Relaxed surfaces of In4Sn3O12 (P-1)

Miller indices refer to the conventional cell with roughly a = 6.3 Å, b = 6.3 Å, c = 12.7 Å, alpha = 99.3°, beta = 99.7°, gamma = 99.4°. A slab's termination, or an adsorbate's site, needn't be the most stable one. Unless it was free, the lattice is the bulk crystal's, which may come from another functional.

A (112) slab (32 In, 96 O and 24 Sn atoms), relaxed in r2SCAN:
152
Lattice="9.488 0 0 -0.1376 16.5285 0 0 0 25.4862" pbc="T T F"
O 1.931 2.323 7.421
O 4.366 4.73 7.399
O 1.194 5.534 7.387
O 6.406 10.653 7.423
O 8.924 12.801 7.388
O 5.888 13.937 7.496
O 5.217 1.225 7.603
O 8.017 16.292 7.612
O 8.002 3.171 7.682
O 0.5 9.369 7.722
O 3.242 11.315 7.726
O 3.631 8.081 7.756
In 9.377 1.605 8.022
Sn 6.068 15.915 8.05
In 5.845 3.237 8.163
Sn 2.489 4.193 8.24
In 1.603 7.532 8.208
Sn 4.663 9.913 8.179
In 0.966 11.382 8.203
Sn 7.123 12.405 8.31
O 3.999 15.522 8.309
Sn 3.229 0.891 8.39
O 6.074 8.244 8.418
In 3.868 13.324 8.445
In -0.013 14.715 8.352
O 1.332 -0.001 8.467
In 8.765 5.02 8.457
Sn 4.909 6.512 8.507
In 8.026 9.027 8.503
O 6.553 5.251 8.791
O 1.678 13.398 8.797
O 9.063 7.07 8.959
O 3.688 2.797 9.252
O 3.115 5.862 9.378
O 8.32 10.993 9.358
O 5.395 12.121 9.417
O 0.808 3.914 9.521
O 7.767 14.043 9.498
O 6.158 16.417 10.014
O 9.008 1.437 10.087
O 4.247 9.697 10.161
O 6.211 2.884 10.273
O 1.656 8.068 10.326
O 1.6 11.222 10.295
O 3.253 0.466 10.511
O 5.286 6.734 10.636
O 3.548 13.709 10.716
O 0.497 14.91 10.731
O 7.914 8.611 10.794
O 8.433 5.334 10.937
In 1.117 0.416 11.036
Sn 1.602 13.168 10.998
Sn 7.271 1.388 11.14
In 6.401 4.894 11.089
Sn 9.392 7.212 11.103
In 4.592 15.585 11.175
In 3.966 2.395 11.342
In 5.757 8.653 11.315
Sn 2.508 9.688 11.308
In 8.552 10.603 11.435
Sn 0.367 3.874 11.509
In 3.314 6.286 11.471
In 4.97 12.191 11.467
Sn 8.049 14.397 11.454
O 9.141 12.619 11.692
O 1.757 2.399 11.762
O 4.417 4.381 11.848
O 1.309 5.767 11.803
O 6.08 14.047 11.802
O 6.359 10.657 11.906
O 8.099 16.376 12.096
O 5.533 1.119 12.303
O 8.168 2.889 12.266
O 3.637 8.283 12.342
O 0.743 9.509 12.285
O 3.245 11.275 12.435
O 1.439 0.045 13.144
O 1.693 13.582 13.051
O 6.396 5.44 13.221
O 9.03 7.21 13.183
O 4.195 15.348 13.202
O 6.327 8.481 13.391
O 0.658 3.948 13.639
O 8.067 14.2 13.58
O 3.767 2.562 13.684
O 3.319 5.929 13.724
O 8.346 10.811 13.684
O 5.285 12.238 13.794
In 1.761 2.042 14.015
Sn 4.709 4.455 13.977
Sn 6.377 10.46 14.032
In -0.032 12.667 14.019
In 1.109 5.934 14.145
In 5.874 14.254 14.051
Sn 2.43 15.169 14.178
In 8.669 16.205 14.171
Sn 7.293 6.941 14.346
In 0.346 9.273 14.311
Sn 5.171 1.117 14.383
In 8.162 3.435 14.397
O 6.13 2.995 14.55
In 3.959 7.913 14.451
Sn 3.336 11.69 14.489
O 6.512 16.246 14.693
O 4.441 9.948 14.755
O 1.39 11.148 14.77
O 9.277 1.594 14.851
O 1.823 7.862 14.975
O 3.419 0.261 15.16
O 8.353 5.444 15.214
O 3.338 13.635 15.191
O 0.691 15.161 15.325
O 5.555 6.892 15.399
O 8.268 8.44 15.473
O 4.268 4.415 15.965
O 6.659 10.815 15.989
O 1.961 2.467 16.108
O 9.031 12.737 16.069
O 6.106 13.864 16.128
O 1.387 5.532 16.234
O 5.501 1.259 16.527
O 8.011 3.078 16.695
O 3.26 11.46 16.689
Sn 0.167 1.817 16.979
In 5.798 3.309 17.03
O 3.743 8.33 17.02
In 1.07 11.534 17.041
In 6.4 15.83 16.984
O 8.49 0.085 17.068
Sn 1.847 7.438 17.096
In 4.951 10.142 17.134
Sn 2.586 4.135 17.246
O 0.939 9.335 17.178
Sn 7.303 12.452 17.177
In 3.472 0.797 17.278
In 8.719 5.091 17.323
In 3.972 13.475 17.283
Sn 0.275 14.944 17.308
Sn 8.358 8.943 17.437
In 5.186 6.724 17.464
O 1.445 0.248 17.73
O 6.562 5.158 17.804
O 1.696 13.542 17.76
O 4.438 15.489 17.764
O 9.346 7.104 17.883
O 6.409 8.566 17.874
O 8.538 10.921 17.99
O 3.882 2.795 18.1
O 0.71 3.599 18.087
O 3.145 6.005 18.066
O 5.502 12.056 18.098
O 8.02 14.205 18.063

A (10-4) slab (32 In, 96 O and 24 Sn atoms), relaxed in r2SCAN:
152
Lattice="6.2776 0 0 0.2438 25.0433 0 0 0 25.1959" pbc="T T F"
O 1.076 3.862 7.147
O 4.225 16.103 7.174
O 1.096 17.894 7.31
O 1.151 7.177 7.403
O 4.102 2.153 7.518
O 4.162 5.161 7.47
O 4.592 19.807 7.475
O 4.024 8.904 7.61
O 1.238 10.48 7.637
O 1.251 14.56 7.62
O 4.532 22.968 7.599
O 1.003 21.383 7.699
In 3.359 17.951 7.948
O 5.638 0.109 8.008
In 6.147 2.167 8.105
Sn 0.095 5.45 8.085
In 6.2 8.829 8.069
In 6.241 16.151 8.147
In 3.233 21.378 8.074
In 3.463 0.147 8.225
Sn 2.918 3.628 8.245
In 3.21 6.947 8.223
O 2.714 12.577 8.209
Sn 6.442 23.224 8.194
Sn 3.176 10.619 8.284
In 0.481 12.599 8.266
Sn 3.188 14.652 8.288
Sn 0.223 19.468 8.266
O 2.124 23.716 8.601
O 5.108 14.107 8.744
O 1.83 1.774 8.758
O 5.127 11.084 8.844
O 5.356 6.953 9.034
O 2.322 19.473 9.04
O 5.328 17.878 9.115
O 1.979 5.324 9.168
O 5.802 3.921 9.284
O 2.684 16.408 9.254
O 0.286 9.149 10.139
O 3.438 21.587 10.152
O 6.124 23.169 10.198
O 2.869 10.425 10.272
O 6.453 20.064 10.319
O 3.465 0.141 10.388
O 3.342 3.281 10.36
O 3.093 7.553 10.388
O 0.424 12.558 10.409
O 0.245 15.799 10.495
O 2.968 14.201 10.572
O 5.914 1.629 10.709
In 2.474 23.34 10.824
In 1.88 1.795 10.918
Sn 5.573 10.8 10.904
In 5.194 14.209 10.913
In 5.157 7.363 11.144
Sn 2.198 19.92 11.061
Sn 5.229 3.57 11.165
Sn 2.163 16.076 11.151
In 5.574 17.917 11.183
In 2.318 5.47 11.257
In 2.321 12.287 11.264
In 5.261 21.467 11.335
Sn 5.501 24.823 11.319
Sn 1.952 8.893 11.362
O 1.505 18.006 11.524
O 4.469 5.42 11.603
O 0.93 3.876 11.75
O 4.089 19.523 11.733
O 0.866 7.111 11.828
O 4.42 12.201 11.827
O 4.087 16.406 11.847
O 1.279 24.706 11.872
O 4.721 9.313 12.048
O 1.628 21.708 12.019
O 1.008 10.634 12.175
O 4.319 23.29 12.182
O 2.202 1.754 13.014
O 5.514 14.409 13.021
O 1.8 15.73 13.148
O 4.893 3.336 13.177
O 5.243 0.337 13.324
O 2.434 8.638 13.349
O 2.102 12.842 13.369
O 5.655 17.932 13.368
O 5.591 21.167 13.446
O 2.432 5.52 13.463
O 2.053 19.624 13.593
O 5.017 7.037 13.672
Sn 4.57 16.15 13.834
Sn 1.02 0.221 13.877
In 1.26 3.576 13.861
In 4.201 12.757 13.931
In 4.204 19.573 13.939
In 0.947 7.126 14.013
Sn 4.358 8.968 14.045
Sn 1.293 21.474 14.031
Sn 4.323 5.123 14.135
In 1.365 17.68 14.052
In 1.327 10.834 14.283
Sn 0.948 14.243 14.292
In 4.641 23.248 14.277
In 4.047 1.703 14.372
O 0.607 23.414 14.487
O 3.553 10.842 14.623
O 6.276 9.244 14.701
O 6.098 12.485 14.786
O 3.428 17.491 14.808
O 3.18 21.763 14.836
O 3.056 24.902 14.808
O 0.068 4.979 14.877
O 3.652 14.618 14.924
O 0.397 1.874 14.998
O 3.083 3.456 15.044
O 6.235 15.895 15.057
O 3.837 8.635 15.942
O 0.719 21.122 15.912
O 4.542 19.719 16.028
O 1.193 7.165 16.081
O 4.2 5.571 16.156
O 1.165 18.09 16.162
O 1.394 13.959 16.352
O 4.691 23.27 16.438
O 1.413 10.937 16.452
O 4.397 1.327 16.595
Sn 6.299 5.575 16.93
Sn 3.334 10.391 16.908
In 6.041 12.444 16.93
Sn 3.345 14.424 16.912
Sn 0.079 1.819 17.002
In 0.28 8.892 17.049
O 3.808 12.466 16.987
In 3.312 18.096 16.973
Sn 3.603 21.416 16.951
In 3.059 24.897 16.971
In 3.289 3.665 17.122
In 0.321 16.214 17.126
Sn 6.426 19.593 17.111
In 0.375 22.876 17.091
In 3.162 7.092 17.248
O 0.883 24.935 17.188
O 5.518 3.66 17.497
O 1.989 2.075 17.597
O 5.271 10.483 17.576
O 5.283 14.564 17.558
O 2.497 16.14 17.586
O 1.929 5.236 17.721
O 2.359 19.882 17.725
O 2.42 22.891 17.678
O 5.371 17.867 17.793
O 5.425 7.149 17.886
O 2.297 8.94 18.022
O 5.445 21.181 18.049

A (01-1) slab (16 In, 48 O and 12 Sn atoms), relaxed in r2SCAN:
76
Lattice="6.1749 0 0 -3.0776 12.6716 0 0 0 25.2186" pbc="T T F"
O 2.693 8.105 7.136
O -0.412 9.79 7.339
O 2.468 11.803 7.39
O 5.426 2.074 7.614
O -0.505 6.569 7.555
O 2.584 0.842 7.677
In 3.643 9.91 7.943
O 4.238 4.522 7.982
Sn 0.541 0.597 8.171
Sn 3.568 2.606 8.175
Sn 3.733 6.636 8.159
In 0.726 8.176 8.204
In 0.478 11.488 8.214
In 0.236 4.689 8.261
O 1.641 3.16 8.6
O 1.89 6.105 8.782
O -1.64 11.544 9.029
O -1.939 8.3 9.242
O 1.728 9.854 9.213
O 0.349 1.021 10.14
O 3.864 2.599 10.18
O 0.185 4.595 10.423
O 0.669 12.007 10.386
O 0.427 7.731 10.473
O 3.962 6.099 10.679
In 1.403 2.728 10.838
In 1.758 6.209 10.941
In -1.397 11.951 11.127
Sn -1.445 8.067 11.157
Sn 1.443 10.075 11.203
Sn 4.569 4.231 11.306
In 4.704 0.879 11.393
O -0.632 9.949 11.527
O 2.768 8.538 11.701
O 2.551 4.152 11.918
O 2.847 11.534 11.864
O 2.335 1.182 12.041
O -0.491 2.66 12.164
O 1.567 6.323 13.055
O -1.26 7.801 13.177
O 4.699 4.831 13.301
O 1.325 10.12 13.355
O 4.483 0.445 13.518
O -1.37 11.706 13.691
In 2.546 8.104 13.825
Sn 2.681 4.753 13.912
Sn 2.73 11.58 14.016
Sn 2.52 0.916 14.062
In -0.605 9.704 14.092
In 5.492 2.774 14.278
In -0.327 6.256 14.381
O 3.288 2.884 14.54
O 0.648 1.253 14.746
O 0.89 4.388 14.796
O 3.504 9.648 14.832
O 3.387 6.385 15.039
O 0.727 7.962 15.079
O 3.014 0.683 15.977
O 2.445 11.801 16.005
O -0.362 10.111 16.189
O 5.361 2.878 16.437
O -0.565 5.824 16.619
In 0.349 0.807 17.015
In 0.84 4.294 16.958
Sn 3.682 6.378 17.044
Sn 0.534 8.386 17.048
In 3.695 10.167 17.004
Sn 3.517 2.348 17.059
O 3.013 4.461 17.237
In 0.529 11.745 17.276
O -1.508 8.141 17.541
O 1.825 6.909 17.604
O 1.58 2.414 17.664
O 1.705 9.852 17.828
O -1.591 11.865 17.879
O 4.557 0.878 18.082

A (2-10) slab (32 In, 96 O and 24 Sn atoms), relaxed in r2SCAN:
152
Lattice="12.5129 0 0 3.0929 12.6976 0 0 0 25.1869" pbc="T T F"
O 8.768 10.107 7.197
O 2.66 10.185 7.267
O 5.616 11.796 7.319
O 11.912 0.858 7.378
O 12.2 11.55 7.436
O 5.595 0.967 7.462
O 11.745 4.094 7.544
O 5.522 3.855 7.575
O 5.827 8.399 7.596
O 12.07 8.517 7.555
O 2.703 2.705 7.72
O 8.878 2.768 7.656
In 9.781 11.817 8.006
Sn 6.84 2.448 8.123
In 13.059 2.536 8.081
In 10.007 8.588 8.119
Sn 3.62 11.87 8.081
In 9.907 0.656 8.203
Sn 9.895 4.511 8.181
O 4.511 6.283 8.238
O 10.553 6.435 8.172
In 6.845 10.158 8.213
In 3.536 0.753 8.259
Sn 3.713 4.385 8.281
In 12.719 6.567 8.268
In 3.813 8.509 8.289
Sn 13.285 10.024 8.257
Sn 6.559 6.675 8.406
O 7.878 5.128 8.533
O 14.349 8.079 8.747
O 1.787 5.1 8.762
O 7.776 0.728 8.945
O 8.146 7.921 8.922
O 1.403 0.726 9.136
O 4.449 10.358 9.239
O 14.297 11.707 9.216
O 7.807 11.791 9.245
O 10.491 10.318 9.258
O 6.673 2.907 10.09
O 12.779 3.081 10.118
O 10.105 4.344 10.198
O 10.039 1.377 10.306
O 3.901 4.313 10.267
O 12.714 6.455 10.407
O 6.477 6.551 10.438
O 12.885 9.645 10.373
O 3.754 1.246 10.467
O 6.677 9.505 10.51
O 3.943 8.105 10.644
In 7.686 4.636 10.849
O 10.117 8.185 10.843
Sn 1.347 4.663 10.862
In 14.25 8.099 10.931
Sn 8.029 8.082 10.991
In 7.982 1.202 11.078
Sn 10.988 10.057 11.144
In 1.706 1.152 11.213
Sn 4.78 9.958 11.183
Sn 7.65 12.048 11.237
In 13.94 11.979 11.24
Sn 11.076 2.782 11.335
In 4.559 6.137 11.256
In 10.825 6.193 11.251
In 4.882 2.754 11.369
O 5.6 11.827 11.544
O 11.773 11.924 11.595
O 9.012 10.544 11.738
O 6.021 0.767 11.803
O 12.2 0.961 11.772
O 2.44 6.098 11.809
O 8.744 6.185 11.812
O 2.844 10.42 11.822
O 8.567 3.104 12.004
O 2.152 3.153 12.051
O 12.048 4.501 12.142
O 5.845 4.529 12.198
O 7.703 8.326 12.989
O 14.013 8.354 13.045
O 11.396 9.702 13.136
O 4.982 9.752 13.183
O 4.536 2.311 13.449
O 10.705 2.435 13.365
O 4.805 6.671 13.375
O 11.108 6.758 13.378
O 13.862 11.894 13.414
O 7.528 12.088 13.383
O 1.776 0.931 13.592
O 7.949 1.028 13.643
In 8.667 10.101 13.818
Sn 5.899 0.807 13.95
In 12.121 0.876 13.947
In 2.724 6.662 13.936
In 8.99 6.719 13.93
Sn 2.473 10.074 13.852
Sn 2.56 2.799 14.042
Sn 8.769 2.898 14.004
In 11.843 11.703 13.974
In 5.566 11.654 14.109
Sn 5.519 4.774 14.196
O 3.432 4.671 14.343
In 11.812 4.757 14.256
In 5.863 8.219 14.338
Sn 12.202 8.192 14.325
O 9.606 4.75 14.543
O 6.872 3.35 14.677
O 7.071 6.304 14.749
O 9.795 11.61 14.72
O 13.176 3.211 14.814
O 13.348 6.4 14.78
O 9.648 8.542 14.92
O 3.51 11.479 14.881
O 3.444 8.512 14.989
O 13.283 9.774 15.069
O 6.875 9.949 15.097
O 5.741 1.064 15.942
O 3.058 2.538 15.929
O 9.1 2.497 15.948
O 11.764 1.148 15.971
O 12.145 12.129 16.051
O 5.772 12.128 16.242
O 5.403 4.935 16.265
O 11.713 4.776 16.439
O 11.762 7.755 16.425
O 5.671 7.727 16.654
Sn 6.99 6.18 16.781
Sn 12.776 2.831 16.93
In 9.735 4.346 16.898
In 13.343 6.289 16.919
O 9.038 6.572 16.949
Sn 9.835 8.471 16.906
In 10.013 12.103 16.928
In 6.703 2.697 16.974
O 2.996 6.42 17.015
Sn 3.654 8.345 17.006
In 3.642 12.199 16.984
Sn 9.929 0.985 17.106
In 3.542 4.267 17.068
In 13.003 10.319 17.106
Sn 6.709 10.407 17.064
In 3.768 1.038 17.181
O 4.67 10.087 17.531
O 10.846 10.15 17.467
O 1.478 4.339 17.631
O 7.722 4.456 17.591
O 14.317 8.761 17.643
O 8.027 9 17.612
O 7.954 11.888 17.725
O 1.349 1.305 17.751
O 14.15 11.998 17.809
O 7.933 1.059 17.868
O 10.889 2.671 17.92
O 4.781 2.748 17.99
